Relaxed structures from a DFT study of Al on Ga's site at the threading screw (c-type) dislocation in GaN (P63mc)

They can include metastable forms and reference structures, such as a clean host or a free molecule. Learned potentials proposed many of the starting structures, and made any amorphous part.

The defect in the dipole's cell (AlGa335N336, charge +2, net moment 2 μB), relaxed in r2SCAN:
672
Lattice="17.5781 -19.2567 2.5678 20.6375 19.2567 -2.5087 0 0 10.3674" pbc="T T T"
N 15.375 13.307 -1.382
N 16.964 10.54 -1.336
N 23.313 10.562 -1.306
N 24.894 13.329 -1.292
N 20.138 10.554 -1.243
N 18.541 13.317 -1.184
N 21.718 13.325 -1.159
N 23.287 16.094 -0.987
Ga 13.754 8.703 -0.913
Ga 26.521 8.729 -0.892
N 20.107 16.086 -0.942
Ga 15.346 11.456 -0.794
Ga 15.351 5.955 -0.658
Ga 24.923 5.986 -0.683
Ga 16.944 8.707 -0.683
Ga 23.33 8.727 -0.671
Ga 24.923 11.475 -0.734
Ga 20.137 8.719 -0.6
Ga 18.536 11.462 -0.616
Ga 21.73 11.47 -0.598
Ga 16.931 14.209 -0.564
Ga 18.545 5.967 -0.512
Ga 21.734 5.98 -0.517
Ga 20.124 14.213 -0.456
Ga 23.317 14.22 -0.508
Ga 23.323 3.245 -0.352
Ga 16.959 3.217 -0.331
Ga 20.145 3.227 -0.284
N 4.254 3.234 -0.241
Ga 18.508 16.955 -0.233
Ga 21.696 16.963 -0.22
Ga 12.213 0.477 0
Ga 15.39 0.471 -0.018
Ga 18.569 0.472 -0.003
Ga 21.735 0.484 0.006
Ga 24.87 0.518 -0.017
N 32.813 3.21 0.012
N 7.499 3.225 0.074
Ga 2.632 2.286 0.239
N 9.306 0.32 0.28
Ga 23.376 -2.265 0.378
Ga 5.827 2.282 0.367
Ga 34.462 2.256 0.391
N 28.236 -3.175 0.499
Ga 13.832 -2.284 0.468
N 9.052 5.951 0.511
N 31.232 5.964 0.473
Ga 26.549 -2.248 0.618
N 29.587 3.204 0.65
Ga 31.265 2.242 0.651
N 10.62 8.706 0.701
N 29.658 8.731 0.73
Ga 24.975 -5.022 0.786
N 8.956 -3.151 0.772
N 10.731 3.216 0.822
N 7.43 -5.925 0.916
Ga 12.248 -5.035 0.895
Ga 10.652 -2.272 0.903
Ga 9.048 2.397 0.882
Ga 7.393 5.036 0.882
Ga 32.875 5.021 0.852
N 28.068 5.964 0.925
N 12.222 5.947 0.977
N 13.794 8.7 1.042
Ga 10.651 -7.775 1.133
Ga 26.566 -7.786 1.084
N 31.362 -3.158 1.122
N 26.488 8.732 1.063
Ga 28.143 -5.013 1.194
Ga 8.985 7.785 1.155
N 15.389 11.446 1.16
N 24.9 11.498 1.22
N 5.812 -3.164 1.318
N 26.498 3.175 1.332
Ga 29.717 5.029 1.308
N 15.376 5.925 1.298
N 24.906 5.955 1.272
N 16.966 8.692 1.271
N 23.316 8.722 1.283
N 18.552 11.468 1.337
Ga 9.064 -4.994 1.356
N 13.802 3.145 1.435
Ga 10.583 5.039 1.397
N 18.555 5.936 1.443
N 21.733 5.949 1.437
N 20.14 8.709 1.354
N 21.725 11.482 1.356
N 16.97 14.229 1.39
N 23.306 14.254 1.447
Ga 7.477 -7.774 1.493
Ga 29.739 -7.791 1.453
N 34.504 -3.166 1.527
Ga 29.708 -2.224 1.538
Ga 12.165 7.793 1.541
Ga 28.116 7.806 1.539
N 20.134 14.239 1.497
N 16.974 3.168 1.626
N 23.334 3.185 1.605
Ga 31.321 -5.034 1.685
N 7.173 -0.378 1.689
N 28.21 0.375 1.716
N 20.155 3.18 1.672
Ga 13.757 10.538 1.652
Ga 26.522 10.567 1.711
N 18.537 16.996 1.72
N 21.706 17.003 1.734
Ga 5.872 -5.037 1.784
N 4.165 -0.393 1.814
Ga 28.133 2.314 1.822
Ga 26.531 5.061 1.806
Ga 15.351 7.787 1.841
Ga 24.931 7.812 1.842
Ga 15.366 13.257 1.85
Ga 7.396 -2.274 1.893
N 1.019 -0.409 1.859
N 32.863 -0.379 1.884
N 36.058 -0.411 1.93
N 15.407 0.401 1.94
N 24.962 0.419 1.946
Ga 13.758 5.038 1.87
Ga 16.951 10.53 1.895
Ga 23.333 10.56 1.924
Ga 24.925 13.317 1.936
N 12.243 0.321 1.964
N 18.585 0.42 1.954
N 21.771 0.426 1.964
Ga 18.547 7.793 1.995
Ga 21.739 7.807 1.997
Ga 20.14 10.548 1.987
Ga 18.54 13.288 2.044
N 29.459 -0.282 2.097
Ga 12.227 2.254 2.052
Ga 16.955 5.046 2.095
Ga 23.338 5.063 2.077
Ga 21.73 13.302 2.07
Ga 4.24 -2.284 2.195
Ga 32.886 -2.302 2.161
N 2.622 2.349 2.195
Ga 20.147 5.053 2.157
Ga 23.313 16.055 2.24
N 15.395 -16.034 2.31
N 18.611 -16.025 2.256
N 17.012 -2.334 2.269
N 20.206 -2.325 2.255
N 23.41 -2.322 2.338
Ga 8.78 0.36 2.31
Ga 15.386 2.295 2.313
Ga 24.936 2.32 2.272
N 5.812 2.371 2.317
Ga 20.121 16.042 2.285
N 13.829 -2.349 2.421
Ga 18.567 2.302 2.391
Ga 21.751 2.31 2.388
N 34.443 2.337 2.352
N 17.001 -13.291 2.503
N 20.214 -13.287 2.513
N 18.611 -5.07 2.478
N 21.811 -5.063 2.53
N 18.609 -10.55 2.604
N 17.009 -7.811 2.624
N 20.213 -7.807 2.613
N 15.414 -5.075 2.574
N 26.637 -2.332 2.599
Ga 2.595 0.46 2.597
Ga 5.704 0.47 2.602
N 13.791 -13.293 2.654
N 23.428 -13.293 2.698
N 15.402 -10.551 2.68
N 21.817 -10.548 2.684
N 25.01 -5.048 2.742
Ga 13.855 -0.452 2.745
Ga 17.006 -0.451 2.692
Ga 20.179 -0.445 2.695
Ga 23.359 -0.433 2.721
Ga 26.546 -0.424 2.725
Ga 34.478 0.437 2.699
Ga 31.37 0.543 2.698
Ga 37.651 0.452 2.673
N 31.238 2.412 2.65
Ga 17.016 -16.976 2.807
N 13.809 -7.809 2.787
N 23.414 -7.8 2.755
N 12.222 -5.074 2.849
N 7.434 5.04 2.836
N 32.849 5.075 2.808
N 25.017 -10.55 2.92
N 12.2 -10.537 2.905
N 10.665 -2.361 2.873
N 8.98 2.227 2.851
N 26.603 -7.797 3.04
Ga 18.614 -3.202 2.97
Ga 21.798 -3.191 3.009
Ga 4.201 3.211 2.985
Ga 15.419 -14.229 3.127
Ga 18.607 -14.221 3.062
N 10.608 -7.767 3.091
Ga 15.442 -3.208 3.056
Ga 10.807 -0.498 3.081
N 9.034 7.766 3.113
Ga 21.793 -14.221 3.153
Ga 17.016 -11.471 3.235
Ga 20.202 -11.466 3.24
Ga 17.026 -5.96 3.195
Ga 20.207 -5.953 3.177
N 28.2 -5.06 3.154
Ga 24.992 -3.168 3.188
Ga 32.886 3.201 3.229
Ga 15.429 -8.718 3.335
Ga 18.613 -8.713 3.252
Ga 21.797 -8.707 3.322
Ga 23.388 -5.943 3.31
N 9.011 -4.978 3.318
Ga 12.295 -3.227 3.342
Ga 7.376 3.166 3.293
N 29.64 5.035 3.268
Ga 13.829 -11.469 3.384
Ga 23.385 -11.467 3.405
N 29.785 -7.796 3.41
Ga 13.849 -5.968 3.373
N 10.631 4.974 3.361
Ga 24.974 -8.71 3.54
N 7.434 -7.751 3.45
N 29.921 -2.482 3.495
N 12.206 7.758 3.498
N 28.071 7.795 3.496
Ga 12.239 -8.703 3.563
Ga 26.553 -5.954 3.611
N 31.411 -5.082 3.635
N 13.792 10.532 3.608
Ga 10.653 -11.464 3.676
Ga 10.652 -5.933 3.719
N 5.844 -4.976 3.742
Ga 28.174 -3.242 3.716
Ga 8.981 5.93 3.737
Ga 31.296 5.952 3.699
N 26.487 10.564 3.667
N 27.987 2.259 3.786
N 13.801 4.992 3.828
N 26.472 5.038 3.763
N 15.379 7.768 3.796
N 24.899 7.8 3.797
N 16.966 10.539 3.848
N 15.374 13.306 3.805
Ga 9.063 -8.694 3.895
Ga 28.15 -8.712 3.875
N 7.424 -2.159 3.853
Ga 29.661 3.223 3.878
N 18.555 7.781 3.948
N 21.728 7.794 3.95
Ga 10.574 8.703 3.928
N 20.139 10.554 3.94
N 23.313 10.562 3.878
N 24.893 13.329 3.891
Ga 29.749 -5.971 4.044
Ga 9.063 -3.162 3.985
N 12.255 2.19 4.001
Ga 10.608 3.17 4.046
N 16.971 5.013 4.049
N 23.312 5.037 4.03
Ga 29.704 8.721 3.957
N 18.543 13.316 3.998
N 21.719 13.325 4.024
Ga 7.475 -5.93 4.143
N 32.97 -2.266 4.112
Ga 29.75 -0.724 4.12
N 20.144 5.027 4.11
N 4.249 -2.232 4.15
N 24.888 2.282 4.225
Ga 12.165 5.944 4.205
Ga 28.112 5.977 4.154
N 20.11 16.086 4.241
N 23.287 16.094 4.197
N 15.389 2.249 4.267
N 18.564 2.265 4.345
N 21.736 2.274 4.341
Ga 13.754 8.703 4.271
Ga 26.522 8.729 4.291
Ga 31.39 -3.319 4.417
Ga 15.347 11.454 4.39
Ga 24.923 11.475 4.449
Ga 5.886 -3.178 4.545
N 2.636 0.5 4.55
N 5.836 0.536 4.532
Ga 15.353 5.956 4.526
Ga 24.924 5.987 4.501
Ga 16.945 8.706 4.502
Ga 23.33 8.727 4.513
N 16.976 -0.488 4.647
N 20.166 -0.481 4.65
N 37.659 0.49 4.627
Ga 26.508 3.264 4.562
Ga 20.138 8.718 4.584
Ga 18.537 11.461 4.568
Ga 21.73 11.47 4.586
Ga 16.935 14.208 4.619
N 13.764 -0.499 4.7
N 23.335 -0.478 4.676
N 26.463 -0.458 4.695
N 31.256 0.395 4.669
N 34.464 0.478 4.654
Ga 13.763 3.211 4.663
Ga 18.546 5.966 4.672
Ga 21.736 5.978 4.667
Ga 20.125 14.212 4.728
Ga 23.317 14.22 4.676
N 17.005 -16.919 4.763
Ga 34.516 -3.23 4.754
Ga 23.328 3.244 4.833
N 18.601 -3.225 4.925
Ga 7.474 -0.404 4.932
Ga 28 0.605 4.904
N 4.247 3.239 4.942
Ga 16.962 3.216 4.853
Ga 20.149 3.226 4.9
N 18.607 -14.177 5.016
N 15.388 -3.227 5.012
N 21.812 -3.22 4.966
N 10.427 -0.351 5.038
Ga 18.514 16.956 4.951
Ga 21.698 16.964 4.964
N 15.405 -14.184 5.082
N 21.807 -14.171 5.106
N 17.005 -5.965 5.149
N 20.215 -5.963 5.132
Ga 1.045 -0.462 5.088
Ga 4.242 -0.452 5.052
Ga 32.876 -0.518 5.105
N 17.007 -11.443 5.188
N 20.212 -11.44 5.193
N 18.611 -8.703 5.205
N 25.032 -3.207 5.151
Ga 36.073 -0.476 5.154
Ga 12.198 0.484 5.207
Ga 15.387 0.472 5.17
Ga 18.572 0.471 5.181
Ga 21.746 0.483 5.19
Ga 24.896 0.517 5.159
N 32.809 3.211 5.193
N 13.805 -11.444 5.339
N 15.404 -8.704 5.289
N 21.819 -8.705 5.276
N 13.793 -5.959 5.328
N 23.425 -5.96 5.267
N 12.157 -3.198 5.304
N 7.491 3.228 5.257
N 23.417 -11.455 5.36
N 9.24 0.418 5.404
Ga 2.627 2.288 5.423
Ga 15.419 -16.061 5.536
Ga 18.602 -16.05 5.483
N 12.199 -8.7 5.519
N 25.02 -8.716 5.497
Ga 17.008 -2.283 5.498
Ga 20.197 -2.279 5.482
N 10.609 -11.462 5.633
N 26.626 -5.952 5.57
Ga 23.386 -2.265 5.564
Ga 5.817 2.289 5.555
Ga 34.458 2.259 5.577
Ga 17.014 -13.302 5.732
Ga 20.196 -13.296 5.742
N 10.588 -5.934 5.677
Ga 18.612 -5.035 5.707
N 28.267 -3.162 5.68
Ga 13.823 -2.282 5.652
N 9.053 5.95 5.695
N 31.232 5.966 5.657
Ga 18.609 -10.544 5.834
N 28.2 -8.724 5.832
Ga 20.206 -7.788 5.843
Ga 15.426 -5.037 5.804
Ga 21.799 -5.029 5.759
Ga 26.577 -2.248 5.813
N 29.586 3.219 5.828
Ga 13.837 -13.3 5.879
Ga 23.381 -13.307 5.923
Ga 15.426 -10.546 5.909
Ga 21.796 -10.544 5.913
N 9.02 -8.699 5.851
Ga 17.02 -7.791 5.854
Ga 31.259 2.289 5.876
N 10.622 8.709 5.885
N 29.657 8.73 5.914
Ga 13.834 -7.791 6.016
Ga 23.392 -7.785 5.984
N 29.797 -5.949 6.002
Ga 24.982 -5.017 5.969
N 8.942 -3.146 5.959
N 10.736 3.215 6.019
Ga 32.876 5.027 6.037
Ga 24.98 -10.552 6.148
Ga 12.241 -10.543 6.132
N 7.427 -5.925 6.099
Ga 12.242 -5.028 6.079
Ga 10.631 -2.266 6.117
Ga 9.041 2.397 6.075
Ga 7.392 5.038 6.066
N 28.066 5.965 6.109
N 12.224 5.948 6.161
N 13.795 8.702 6.226
N 26.486 8.73 6.246
Ga 10.651 -7.773 6.317
Ga 26.569 -7.782 6.269
N 31.38 -3.17 6.344
Ga 8.987 7.785 6.339
N 15.388 11.453 6.343
Ga 28.154 -5.004 6.38
N 24.899 11.495 6.404
Ga 9.06 -4.994 6.541
N 5.81 -3.165 6.503
N 26.512 3.163 6.517
Ga 29.714 5.036 6.497
N 15.375 5.923 6.483
N 24.91 5.95 6.456
N 16.965 8.693 6.456
N 20.14 8.708 6.538
N 23.316 8.719 6.467
N 18.553 11.467 6.521
N 21.725 11.481 6.54
Ga 29.741 -7.789 6.637
N 13.801 3.139 6.624
Ga 10.585 5.039 6.588
N 18.555 5.935 6.627
N 21.735 5.946 6.621
N 16.976 14.228 6.572
N 23.307 14.253 6.63
Ga 7.476 -7.773 6.677
N 34.513 -3.167 6.712
Ga 12.167 7.794 6.725
Ga 28.115 7.806 6.724
N 20.136 14.238 6.681
Ga 29.75 -2.232 6.768
N 16.975 3.167 6.81
N 23.341 3.18 6.789
Ga 13.759 10.54 6.836
Ga 31.329 -5.037 6.897
N 7.163 -0.377 6.867
N 28.315 0.348 6.861
N 20.158 3.179 6.856
Ga 26.521 10.564 6.895
N 18.535 16.994 6.904
N 21.707 17.002 6.919
Ga 5.872 -5.036 6.967
N 1.019 -0.409 7.043
N 4.163 -0.391 7.002
Ga 28.148 2.302 7.03
Ga 26.534 5.056 6.994
Ga 15.35 7.787 7.025
Ga 24.932 7.809 7.026
Ga 15.366 13.267 7.032
Ga 7.389 -2.262 7.081
N 32.872 -0.382 7.072
N 36.061 -0.411 7.112
N 15.408 0.396 7.125
N 18.589 0.419 7.137
N 21.78 0.424 7.147
N 24.99 0.407 7.121
Ga 13.757 5.034 7.054
Ga 16.95 10.533 7.079
Ga 23.332 10.558 7.107
Ga 24.924 13.314 7.119
N 29.574 -0.295 7.234
N 12.235 0.292 7.155
Ga 12.232 2.229 7.244
Ga 18.546 7.794 7.179
Ga 21.739 7.805 7.181
Ga 20.14 10.547 7.171
Ga 18.542 13.288 7.229
Ga 16.954 5.044 7.278
Ga 20.148 5.052 7.341
Ga 23.34 5.059 7.261
Ga 21.73 13.301 7.253
N 18.607 -16.025 7.439
Ga 4.241 -2.283 7.378
N 20.21 -2.326 7.438
Ga 32.902 -2.304 7.358
N 2.619 2.35 7.379
Ga 23.314 16.054 7.424
N 15.391 -16.034 7.493
N 17.016 -2.336 7.453
N 23.418 -2.325 7.522
Ga 8.8 0.347 7.501
Ga 15.387 2.29 7.497
Ga 24.943 2.312 7.456
N 34.441 2.339 7.536
N 5.805 2.373 7.504
Ga 20.12 16.041 7.469
N 13.833 -2.361 7.603
Ga 18.568 2.301 7.574
Ga 21.754 2.309 7.572
N 17.001 -13.292 7.686
N 20.213 -13.286 7.696
N 18.614 -5.071 7.661
N 21.814 -5.063 7.714
N 13.791 -13.293 7.836
N 18.609 -10.55 7.787
N 17.011 -7.813 7.807
N 20.214 -7.808 7.796
N 15.418 -5.079 7.757
N 26.656 -2.344 7.788
Ga 2.595 0.461 7.78
Ga 5.712 0.469 7.785
N 31.234 2.416 7.847
N 23.427 -13.291 7.879
N 15.404 -10.553 7.863
N 21.818 -10.547 7.868
N 23.416 -7.8 7.939
N 25.013 -5.05 7.924
Ga 13.846 -0.462 7.925
Ga 17.007 -0.453 7.875
Ga 20.184 -0.446 7.878
Ga 23.369 -0.436 7.905
Ga 26.562 -0.441 7.938
Ga 34.483 0.439 7.883
Ga 31.375 0.538 7.895
Ga 37.652 0.452 7.856
Ga 17.013 -16.975 7.991
N 13.813 -7.816 7.97
N 12.231 -5.092 8.03
N 8.963 2.262 8.038
N 7.424 5.056 8.02
N 32.849 5.076 7.992
N 25.018 -10.55 8.103
N 12.201 -10.539 8.088
N 10.681 -2.423 8.073
Ga 18.607 -14.221 8.246
N 26.605 -7.796 8.224
Ga 15.446 -3.211 8.238
Ga 18.617 -3.202 8.153
Ga 21.802 -3.192 8.193
Ga 4.198 3.212 8.169
Ga 15.418 -14.229 8.311
Ga 21.791 -14.218 8.336
N 10.61 -7.773 8.274
N 28.206 -5.059 8.338
Ga 10.716 -0.541 8.274
N 9.033 7.768 8.296
Ga 17.017 -11.472 8.418
Ga 20.202 -11.465 8.423
Ga 18.614 -8.713 8.436
Ga 17.029 -5.962 8.379
Ga 20.209 -5.953 8.361
Ga 24.999 -3.172 8.373
Ga 32.884 3.203 8.42
Ga 15.432 -8.721 8.519
Ga 21.798 -8.707 8.505
Ga 23.39 -5.943 8.493
N 9.009 -4.997 8.5
Ga 12.308 -3.247 8.533
Ga 7.372 3.181 8.467
N 10.629 4.976 8.547
N 29.635 5.03 8.457
Ga 13.83 -11.469 8.568
Ga 23.385 -11.466 8.589
N 7.433 -7.756 8.634
N 29.791 -7.788 8.594
Ga 13.855 -5.977 8.556
Ga 12.241 -8.706 8.747
Ga 24.976 -8.71 8.724
N 29.96 -2.503 8.71
N 12.206 7.757 8.683
N 28.069 7.794 8.68
Ga 26.559 -5.952 8.794
N 13.791 10.533 8.792
Ga 10.653 -11.463 8.861
Ga 10.656 -5.94 8.901
N 5.843 -4.984 8.926
N 31.416 -5.029 8.857
Ga 28.202 -3.24 8.91
N 26.468 5.034 8.948
Ga 8.978 5.932 8.918
Ga 31.293 5.948 8.883
N 26.488 10.564 8.851
N 7.428 -2.182 9.039
N 27.968 2.234 8.977
N 13.798 4.99 9.011
N 15.379 7.767 8.98
N 24.898 7.8 8.98
Ga 9.063 -8.696 9.079
Ga 28.154 -8.708 9.058
Ga 29.637 3.214 9.07
N 18.554 7.782 9.132
N 21.727 7.795 9.133
Ga 10.573 8.702 9.111
Ga 29.703 8.72 9.141
Ga 29.759 -5.96 9.228
Ga 9.075 -3.182 9.158
N 12.241 2.182 9.19
Ga 10.569 3.151 9.191
N 16.969 5.014 9.232
N 23.308 5.038 9.213
Ga 7.474 -5.937 9.327
N 32.942 -2.295 9.307
N 4.252 -2.235 9.333
Ga 29.738 -0.716 9.33
N 20.142 5.028 9.294
Ga 28.107 5.975 9.338
N 24.875 2.279 9.406
Ga 12.16 5.941 9.388
N 15.385 2.249 9.451
N 18.561 2.266 9.528
N 21.73 2.275 9.525
Al 31.392 -3.292 9.6
Ga 5.885 -3.187 9.726
N 2.646 0.499 9.733
N 5.866 0.522 9.723
Ga 26.504 3.25 9.741
N 16.978 -0.489 9.83
N 20.158 -0.482 9.832
N 34.484 0.474 9.837
N 37.668 0.489 9.811
Ga 13.755 3.209 9.842
N 17.004 -16.918 9.947
Ga 34.512 -3.231 9.936
N 13.778 -0.506 9.883
N 23.314 -0.479 9.857
N 26.398 -0.477 9.893
N 31.301 0.405 9.857
N 18.6 -3.226 10.109
N 21.805 -3.223 10.149
Ga 7.508 -0.439 10.095
Ga 28.007 0.5 10.097
N 18.605 -14.176 10.2
N 15.394 -3.231 10.195
Ga 4.253 -0.456 10.231
N 15.404 -14.183 10.266
N 21.803 -14.169 10.29
N 17.006 -5.967 10.333
N 20.213 -5.964 10.315
N 25.014 -3.219 10.332
Ga 1.053 -0.463 10.271
Ga 32.891 -0.518 10.275
Ga 36.083 -0.478 10.339
N 10.498 -0.429 10.264
N 17.007 -11.444 10.372
N 20.21 -11.439 10.377
N 18.611 -8.704 10.389
N 23.42 -5.963 10.45
N 23.413 -11.451 10.543
N 13.805 -11.444 10.523
N 15.405 -8.706 10.473
N 21.817 -8.705 10.459
N 13.798 -5.966 10.513
N 12.179 -3.216 10.496
Ga 15.418 -16.06 10.72
Ga 18.6 -16.05 10.667
N 12.199 -8.703 10.703
N 25.017 -8.717 10.68
Ga 17.01 -2.284 10.681
Ga 20.194 -2.279 10.666
N 10.608 -11.464 10.818
N 26.618 -5.957 10.753
Ga 17.013 -13.302 10.916
Ga 20.194 -13.295 10.925
N 10.591 -5.937 10.861
Ga 18.611 -5.036 10.891
Ga 21.796 -5.03 10.943
Ga 18.608 -10.545 11.017
N 9.02 -8.7 11.035
N 28.199 -8.725 11.015
Ga 17.02 -7.792 11.038
Ga 20.205 -7.788 11.027
Ga 15.428 -5.04 10.987
Ga 13.836 -13.3 11.064
Ga 23.376 -13.301 11.107
Ga 15.426 -10.547 11.093
Ga 21.793 -10.543 11.097
Ga 13.835 -7.794 11.201
Ga 23.389 -7.787 11.168
N 29.788 -5.953 11.184
Ga 24.978 -10.552 11.331
Ga 12.24 -10.545 11.316
